Relaxed structures: amorphous Si43Y26Al24B7 oxynitride with 20% N

A learned potential made each cell by melting and quenching, and DFT then relaxed it at 0 K.

A cell of the glass, with its volume free (Al9B3N12O49Si17Y10), relaxed in r2SCAN+rVV10:
100
Lattice="10.8253 0 0 0 10.8253 0 0 0 10.8253" pbc="T T T"
O 4.23 0.348 0.044
Al 8.014 0.709 0.044
O 1.276 8.726 0.147
N 9.264 5.807 0.182
O 0.778 1.211 0.284
O 2.967 4.982 0.259
Si 10.538 2.428 0.441
Y 9.565 8.942 0.706
O 5.351 6.357 0.775
O 6.78 1.162 1.289
O 9.254 0.052 1.384
O 0.935 6.206 1.352
Si 1.398 7.765 1.442
Al 5.08 0.789 1.519
Y 7.456 6.183 1.578
Y 4.351 4.458 1.822
N 10.249 2.912 2.031
O 7.865 8.362 2.06
Y 7.913 2.834 2.173
O 2.813 7.911 2.202
O 4.331 2.188 2.258
O 6.514 4.413 2.375
O 0.2 8.457 2.352
O 2.278 3.573 2.491
O 4.845 10.309 2.595
B 3.664 7.245 3.012
Y 10.515 0.972 3.138
Si 2.935 2.252 3.154
Y 0.475 4.509 3.189
N 2.043 0.853 3.314
O 9.145 5.437 3.271
O 3.681 5.931 3.362
O 4.632 7.957 3.702
Si 7.75 8.521 3.677
O 8.325 1.709 3.981
O 7.415 6.854 4.039
Si 4.975 9.589 3.978
Al 0.065 8.544 4.079
B 8.616 6.102 4.295
O 9.198 8.885 4.305
N 6.582 9.383 4.524
O 3.422 2.78 4.613
O 0.683 7.005 4.677
O 1.005 9.788 4.698
Si 2.241 0.009 4.774
O 0.397 3.046 4.794
Y 5.037 6.285 5.212
N 3.792 10.079 5.158
O 5.688 3.686 5.36
O 10.069 1.015 5.647
Si 8.529 1.577 5.578
N 9.16 6.179 5.639
Si 4.18 3.33 5.889
Si 10.768 6.575 6.034
Si 0.486 2.04 6.094
N 1.841 1.007 6.156
O 8.464 3.179 6.218
O 3.643 4.866 6.242
Al 7.172 9.669 6.259
O 7.632 0.542 6.4
O 6.728 5.777 6.496
Al 6.904 3.993 6.562
O 0.586 5.231 6.641
O 3.814 7.74 6.626
Si 4.063 9.389 6.749
Si 8.086 6.581 6.962
O 4.058 2.188 7.063
Al 9.879 4.203 7.082
O 5.639 9.648 7.132
N 7.935 8.239 7.189
O 0.228 7.642 7.28
Si 2.905 1.058 7.468
N 0.101 2.808 7.546
Y 2.506 6.176 7.607
O 6.199 3.515 8.001
N 3.353 10.322 8.003
N 8.813 5.42 8.085
O 2.617 4.222 8.666
B 10.768 7.421 8.665
O 2.225 1.599 8.865
Al 1.266 3.059 8.877
Al 8.06 8.412 8.99
O 4.465 5.949 9.12
Y 5.492 10.456 9.248
O 0.74 6.46 9.26
O 9.84 8.19 9.311
Si 6.338 3.091 9.509
O 6.723 1.524 9.625
Si 8.22 5.518 9.711
N 7.159 6.914 9.737
Si 3.752 4.592 9.784
O 4.952 8.47 9.851
O 7.818 9.895 9.982
Si 5.463 6.982 10.093
O 4.858 3.447 10.208
O 7.331 4.183 10.234
O 0.413 3.709 10.332
Y 2.239 10.677 10.315
O 9.082 2.101 10.613
Al 0.191 5.495 10.724

A cell of the glass, with its volume free (Al9B3N12O47Si16Y10), relaxed in r2SCAN+rVV10:
97
Lattice="10.6846 0 0 0 10.6846 0 0 0 10.6846" pbc="T T T"
O 6.318 2.036 0.256
Si 3.016 0.286 0.359
N 4.68 10.433 0.435
N 4.83 5.647 0.523
Al 3.313 6.74 0.468
Al 9.085 10.415 0.478
O 7.982 5.837 0.746
N 9.988 8.85 0.745
O 2 9.724 0.657
O 9.305 3.481 0.874
N 6.369 8.147 0.943
Si 5.978 0.685 1.105
O 10.555 5.807 1.238
O 10.115 0.954 1.315
Al 6.334 6.365 1.328
N 7.469 10.602 1.449
Si 9.218 4.966 1.541
O 2.68 1.343 1.595
O 1.692 3.753 1.654
Al 1.296 5.401 2.119
B 9.866 8.462 2.13
O 2.871 6.3 2.185
Si 7.174 9.048 2.212
O 5.312 1.143 2.497
Si 2.558 2.707 2.594
O 8.568 8.303 2.666
Y 8.757 2.209 2.751
O 5.916 5.858 2.936
Y 1.057 10.614 2.904
N 4.047 3.501 2.968
O 0.258 8.427 3.014
Al 4.226 5.348 3.069
N 9.067 4.705 3.203
Si 5.343 2.495 3.395
O 6.808 3.141 3.442
O 6.224 9.146 3.489
O 2.824 9.547 3.597
N 1.59 2.065 3.759
O 0.916 5.61 3.853
O 9.182 0.568 4.149
Y 2.002 7.674 4.346
Si 10.144 5.168 4.447
Y 4.664 9.934 4.57
Y 7.275 5.25 4.67
O 3.78 5.981 4.665
O 5.097 1.624 4.765
O 10.25 3.771 5.312
Al 1.685 1.637 5.444
O 9.444 6.247 5.449
Si 9.767 0.279 5.615
N 0.715 0.143 5.693
O 6.183 6.672 5.794
Si 4.615 6.684 5.919
O 3.973 8.206 5.878
O 3.13 1.038 6.288
Si 4.631 1.671 6.309
O 7.435 3.977 6.35
O 1.234 8.012 6.268
O 9.326 1.671 6.623
O 5.5 0.233 6.683
O 4.564 3.149 6.824
Si 10.26 3.071 6.752
O 9.084 9.964 6.795
O 1.177 2.694 6.934
Y 10.092 7.629 7.187
O 4.008 6.043 7.31
O 1.346 5.9 7.806
Si 7.832 3.989 7.876
Y 2.98 4.171 7.869
Y 1.567 0.18 7.959
O 9.507 3.818 7.961
Y 2.718 7.755 7.958
Al 9.054 0.569 8.103
O 3.555 9.822 8.206
Si 5.056 10.392 8.197
O 7.251 2.596 8.593
O 5.024 1.203 8.821
O 7.434 5.237 8.796
O 0.793 8.938 8.762
O 10.421 1.106 9.013
O 8.159 7.992 8.953
N 6.076 9.304 9.012
B 7.506 9.161 9.096
O 9.991 6.242 9.218
Si 5.843 2.44 9.43
Si 0.849 5.732 9.372
O 8.278 10.334 9.412
N 4.723 3.693 9.468
O 1.317 4.186 9.609
Al 8.333 6.395 9.699
O 2.384 1.167 9.813
O 4.028 7.998 10.185
N 1.73 6.852 10.296
B 4.838 4.648 10.358
Al 0.873 8.556 10.519
Si 5.296 8.908 10.546
Y 0.502 2.428 10.632

A cell of the glass, with its volume free (Al10B2N12O49Si17Y10), relaxed in r2SCAN+rVV10:
100
Lattice="10.8325 0 0 0 10.8325 0 0 0 10.8325" pbc="T T T"
N 0.473 7.293 0.038
Si 8.696 3.539 0.169
O 2.278 1.483 0.331
O 9.874 4.697 0.49
O 4.534 4.367 0.73
O 8.515 7.118 0.879
Al 1.659 10.795 0.961
O 1.816 4.485 1.093
Si 8.002 8.66 1.152
N 9.499 9.515 1.163
O 7.682 3.127 1.318
N 3.291 6.777 1.404
Al 5.106 7.205 1.37
Si 3.273 5.069 1.576
Y 0.409 2.857 1.691
Y 10.431 6.299 2.039
O 0.493 0.657 2.093
O 2.458 9.868 2.203
O 6.109 6.195 2.369
O 4.734 8.593 2.518
Al 9.782 10.716 2.508
Y 6.255 3.993 2.565
Al 2.921 8.217 2.628
N 7.294 8.46 2.724
O 8.337 5.405 2.826
O 1.2 7.574 3.003
O 3.799 4.683 3.055
Si 7.476 6.773 3.248
O 6.145 10.814 3.324
O 9.284 1.427 3.39
O 10.458 4.063 3.359
O 4.917 2.303 3.501
Si 5.95 9.199 3.472
O 1.989 2.495 3.583
O 9.407 7.38 3.805
Y 1.881 0.296 3.951
Al 3.525 3.261 3.953
Al 8.897 4.436 4.175
Si 5.283 0.933 4.335
N 9.953 10.069 4.291
O 7.472 3.481 4.535
Si 1.541 7.242 4.572
O 2.95 8.111 4.568
O 3.92 0.131 4.683
O 1.587 5.69 4.779
O 7.092 6.465 4.774
Si 9.594 0.817 4.87
Si 9.824 8.49 4.901
O 5.685 8.885 5.065
Y 0.886 3.735 5.223
O 0.294 1.303 5.545
O 0.486 8.054 5.537
O 3.363 3.73 5.597
O 5.983 1.329 5.705
O 9.717 4.838 5.703
Al 7.265 2.446 5.956
O 8.705 1.41 6.072
O 1.902 10.512 6.083
O 9.061 8.443 6.349
Y 3.764 9.236 6.282
B 0.709 0.151 6.447
B 3.031 4.742 6.471
Y 6.952 7.594 6.534
O 3.76 5.887 6.707
O 1.85 4.474 7.128
Si 9.56 5.377 7.23
O 10.634 10.527 7.309
O 7.356 3.179 7.531
Al 10.587 8.496 7.622
N 7.996 5.852 7.742
O 10.533 6.593 7.787
O 1.58 8.708 8.035
N 4.942 7.847 8.073
O 10.088 4.118 8.166
Si 4.293 6.251 8.25
O 7.034 9.024 8.291
Y 9.706 1.743 8.392
Si 7.051 4.55 8.351
N 5.447 4.974 8.601
O 1.055 2.12 8.836
O 2.92 0.178 8.87
O 8.27 0.432 9.067
Y 1.264 4.392 9.148
O 3.363 2.941 9.327
N 9.536 8.717 9.279
Si 2.112 9.596 9.293
Si 8.127 9.725 9.349
N 3.082 5.815 9.436
Si 2.44 1.623 9.531
Si 5.956 8.341 9.464
Al 4.279 4.339 9.836
O 7.819 4.305 9.835
Y 9.217 6.375 9.82
O 3.129 8.695 10.177
N 0.875 10.084 10.349
O 5.618 7.177 10.547
O 9.738 2.349 10.625
Al 2.376 7.138 10.598
N 7.053 9.239 10.641
Si 10.563 8.886 10.695

A cell of the glass, with its volume free (Al9B3N12O47Si16Y10), relaxed in r2SCAN+rVV10:
97
Lattice="10.7378 0 0 0 10.7378 0 0 0 10.7378" pbc="T T T"
Si 6.084 1.4 0.145
O 10.421 8.46 0.097
O 2.43 0.093 0.195
Y 1.132 6.517 0.262
Si 9.131 7.463 0.435
O 7.569 4.523 0.62
O 0.476 2.909 0.799
O 5.175 2.523 0.858
O 7.064 0.481 1.125
Y 6.018 9.174 1.055
Si 3.788 3.289 1.301
N 10.042 0.254 1.618
Si 3.004 0.496 1.689
O 2.066 7.791 1.687
B 0.321 3.764 1.819
O 0.908 4.958 2.085
O 8.926 7.229 2.088
N 4.394 10.502 2.096
O 2.951 2.118 2.16
Al 8.373 0.434 2.282
O 4.036 4.521 2.278
Y 7.924 4.946 2.65
O 1.913 0.101 2.861
O 10.164 3.51 2.92
Si 0.258 10.703 2.942
Si 1.645 8.023 3.173
O 8.216 1.849 3.312
O 5.588 8.726 3.293
O 0.374 9.082 3.364
O 8.145 9.844 3.468
O 6.568 6.392 3.621
Al 4.188 9.746 3.705
O 6.58 3.809 3.843
Al 0.384 5.102 3.884
Si 9.639 2.276 3.965
O 0.929 6.802 3.997
Y 9.489 7.715 4.104
O 2.983 8.387 4.062
N 10.732 1.053 4.22
Y 4.828 4.92 4.273
Si 6.123 7.706 4.41
O 9.472 5.542 4.538
Y 2.315 1.881 4.57
O 1.374 4.007 4.91
Si 8.095 9.833 5.118
O 4.004 0.084 5.199
O 4.059 3.096 5.222
Y 6.855 2.412 5.421
O 9.264 2.945 5.386
N 7.242 8.414 5.472
O 9.607 9.447 5.621
Al 3.175 7.514 5.689
N 5.001 7.452 5.663
O 7.736 0.461 5.841
O 2.809 5.834 5.956
Si 1.796 4.634 6.442
O 1.29 1.529 6.492
O 5.847 4.586 6.471
O 2.215 8.694 6.486
Y 10.059 0.618 6.626
Si 4.463 0.254 6.813
Y 9.086 4.694 6.824
Si 6.054 8.256 6.861
O 5.204 1.688 7.011
Al 4.516 3.39 6.997
O 0.387 5.083 7.081
O 5.345 9.696 7.196
O 7.84 2.861 7.384
N 2.685 3.627 7.573
Si 2.044 9.615 7.755
N 3.156 0.248 7.995
Al 2.071 1.89 7.99
O 7.171 8.114 8.036
Al 5.915 5.418 8.081
O 0.566 10.094 8.116
O 4.932 7.012 8.183
O 4.924 4.133 8.727
O 9.26 1.035 8.772
Si 8.29 2.334 8.845
N 7.575 5.857 8.809
O 2.686 8.726 9.002
B 7.476 7.339 9.149
Al 3.266 4.448 9.226
O 9.122 3.685 9.304
Si 3.8 7.431 9.327
O 1.123 1.994 9.483
N 2.868 6.136 9.673
O 7.038 2.098 9.807
Al 3.709 10.15 9.827
Si 8.464 5.001 10.102
O 5.217 0.225 10.179
Y 10.652 10.62 10.256
N 7.658 7.932 10.45
O 4.514 8.492 10.371
B 1.482 2.794 10.55
N 9.743 5.961 10.595
N 2.755 3.426 10.658

A cell of the glass, with its volume free (Al9B3N12O49Si17Y10), relaxed in r2SCAN+rVV10:
100
Lattice="10.7339 0 0 0 10.7339 0 0 0 10.7339" pbc="T T T"
Si 1.14 4.971 0.033
Y 10.348 7.948 0.012
O 4.468 6.794 0.059
N 8.609 3.683 0.297
O 9.247 9.88 0.303
O 4.381 0.9 0.432
Si 7.25 2.72 0.696
O 8.97 6.33 0.742
O 0.406 1.42 0.781
N 2.558 5.756 0.779
N 7.477 1.087 0.858
Si 2.517 7.644 1.229
O 0.193 4.595 1.294
Si 9.292 4.859 1.348
Si 8.029 10.303 1.321
O 7.111 8.899 1.453
O 0.942 7.582 1.8
O 2.551 3.311 1.892
O 6.495 6.274 1.948
Al 1.122 2.273 2.058
O 6.582 3.449 2.068
Y 4.576 2.144 2.161
Si 2.895 4.852 2.251
O 2.479 1.015 2.391
O 4.49 4.609 2.368
N 3.349 8.005 2.632
Si 6.083 4.914 2.67
O 9.021 4.472 2.934
Al 7.072 7.743 2.867
O 8.546 10.374 2.882
O 0.257 2.773 3.492
O 2.171 5.281 3.605
O 8.426 7.117 3.633
Si 4.299 8.7 3.798
Si 2.644 0.43 3.902
O 8.321 2.141 3.853
Si 9.487 3.265 3.92
O 5.812 8.25 3.938
Y 1.474 7.42 3.993
O 1.429 10.097 3.966
N 4.247 10.476 3.975
Si 8.349 0.544 4.186
O 6.244 4.913 4.236
O 5.355 2.13 4.469
O 10.405 8.632 4.607
O 6.955 0.15 4.94
O 9.708 0.374 5.048
O 2.445 1.625 4.982
Al 9.366 7.292 5.004
Si 5.375 0.573 5.056
Si 0.215 10.055 5.111
O 3.455 8.152 5.237
Al 5.765 3.664 5.338
Y 1.575 3.759 5.334
O 0.029 6.245 5.399
O 9.777 3.584 5.509
O 4.092 4.05 5.842
B 3.725 5.269 6.306
O 2.423 5.631 6.429
O 8.49 7.716 6.444
O 7.024 3.953 6.508
N 1.003 10.122 6.545
O 4.812 0.438 6.565
O 4.738 6.212 6.561
Si 4.138 7.759 6.684
Al 8.709 3.671 6.914
O 5.466 8.617 6.958
Y 2.499 0.943 7.246
Y 6.986 6.329 7.329
O 1.953 3.137 7.377
Y 0.467 6.411 7.588
O 9.061 5.216 7.858
Al 8.838 8.662 7.901
O 3.133 7.695 7.995
Si 0.155 10.013 8.005
O 9.213 10.399 7.956
Al 5.247 10.063 8.053
O 8.753 2.793 8.435
N 10.608 8.351 8.44
O 3.452 10.138 8.605
Al 2.831 3.485 8.889
O 7.734 7.814 8.898
N 0.834 0.454 8.996
O 6.033 0.586 8.957
O 3.711 1.966 8.999
Al 8.281 4.325 9.315
N 6.623 5.211 9.332
Si 3.533 8.638 9.34
O 5.161 8.756 9.483
N 4.092 4.64 9.621
B 5.567 4.328 9.695
Si 5.103 1.55 9.823
O 0.522 6.054 9.777
Y 9.601 1.215 9.874
O 1.517 3.632 10.006
N 5.907 2.992 10.314
B 3.785 5.687 10.534
Y 6.555 7.315 10.586
N 2.405 8.652 10.602
Y 2.188 0.295 10.685

A cell of the glass, with its volume free (Al10B2N12O49Si17Y10), relaxed in r2SCAN+rVV10:
100
Lattice="10.7574 0 0 0 10.7574 0 0 0 10.7574" pbc="T T T"
O 0.296 4.518 0.15
O 7.282 7.413 0.076
Al 8.971 7.805 0.332
O 3.731 9.647 0.314
O 2.454 2.165 0.353
Al 9.728 3.476 0.466
Y 1.03 0.506 0.563
Si 6.332 2.176 0.57
B 2.611 8.791 0.62
O 7.369 0.925 0.671
N 4.758 1.622 0.964
O 10.161 1.891 1.099
Y 2.239 4.507 1.414
O 6.516 3.441 1.582
O 4.241 5.634 1.589
N 2.67 7.816 1.556
Y 5.54 10.126 1.754
O 8.986 4.028 1.927
O 7.111 5.804 1.93
O 8.834 8.087 2.096
O 10.005 10.495 2.237
Si 3.95 7.093 2.293
O 5.441 7.951 2.273
Si 7.545 4.345 2.521
Si 9.915 1.375 2.635
Al 7.117 7.412 2.585
Al 4.28 1.808 2.822
O 3.568 0.079 2.987
O 0.886 4.966 2.999
Si 9.022 9.455 3.043
O 3.054 2.996 3.16
O 0.55 1.684 3.328
N 7.399 9.922 3.293
O 8.563 1.606 3.453
N 5.823 1.569 3.754
O 3.61 6.949 3.892
Si 7.254 0.72 4.056
N 7.344 4.414 4.202
O 7.65 7.22 4.239
Al 1.697 2.602 4.272
Si 2.905 10.44 4.441
Si 0.515 5.206 4.54
O 9.697 9.313 4.518
N 1.849 9.13 4.599
Si 8.081 5.766 4.873
O 9.703 5.615 4.998
Si 2.523 7.537 4.964
O 2.428 1.136 5.096
O 1.196 6.607 5.088
N 0.968 3.829 5.411
Y 6.191 3 5.534
O 4.125 10.145 5.568
Al 0.318 9.212 5.652
N 7.47 0.648 5.766
Y 7.869 8.891 6.013
O 7.692 6.152 6.414
O 5.892 8.37 6.442
N 3.241 7.648 6.482
Si 4.386 8.83 6.598
O 5.389 4.91 6.848
O 10.001 8.38 6.847
O 9.818 1.594 6.955
O 0.883 10.428 7.022
Si 8.225 1.255 7.121
O 4.525 2.577 7.069
Y 3.25 0.88 7.198
Al 1.233 3.897 7.188
O 2.816 4.623 7.411
O 7.557 2.752 7.458
O 1.489 2.185 7.704
Si 4.307 4.051 7.742
Al 6.418 6.118 7.704
Si 0.323 1.052 7.774
Y 9.417 6.311 7.786
O 4.063 9.683 8.013
O 7.812 7.992 8.319
O 8.124 0.285 8.394
O 0.184 4.759 8.356
Y 3.186 6.592 8.508
O 0.983 7.044 8.559
N 7.529 5.159 8.879
Y 0.076 8.996 8.93
Si 7.683 3.518 8.966
N 5.377 7.071 9.007
O 0.206 0.546 9.301
O 4.452 4.437 9.289
O 3.851 1.053 9.49
Si 6.617 8.122 9.469
Al 4.556 10.156 9.615
O 8.979 2.984 9.738
O 6.427 2.838 9.846
Si 0.637 5.726 9.76
N 6.249 9.697 10.048
Al 7.863 10.602 10.061
O 10.026 6.765 10.155
O 2.19 5.76 10.275
O 9.17 9.433 10.424
O 1.467 9.217 10.642
B 3.679 1.68 10.737
Y 5.887 5.446 10.701
